Relaxed crystal structures

Li2EuYO4 (P21), relaxed in r2SCAN:
{"group": "P2_1", "cell": {"a": 6.303, "b": 6.095, "c": 6.435, "beta": 120}, "sites": [["Eu", "2a", 0.228, 0.127, 0.717], ["Y", "2a", 0.773, 0.8594, 0.7814], ["Li", "2a", 0.3062, 0.6563, 0.838], ["Li", "2a", 0.696, 0.3291, 0.6668], ["O", "2a", 0.9775, 0.1747, 0.8877], ["O", "2a", 0.4526, 0.0967, 0.5086], ["O", "2a", 0.022, 0.8055, 0.6228], ["O", "2a", 0.5534, 0.8892, 0.9806]]}

LiEuO2 (P21/c), relaxed in r2SCAN:
{"group": "P2_1/c", "cell": {"a": 6.38, "b": 6.099, "c": 6.542, "beta": 119.95}, "sites": [["Eu", "4e", 0.2254, 0.1359, 0.9629], ["Li", "4e", 0.3105, 0.6672, 0.095], ["O", "4e", 0.9722, 0.1903, 0.1233], ["O", "4e", 0.4482, 0.101, 0.7654]]}
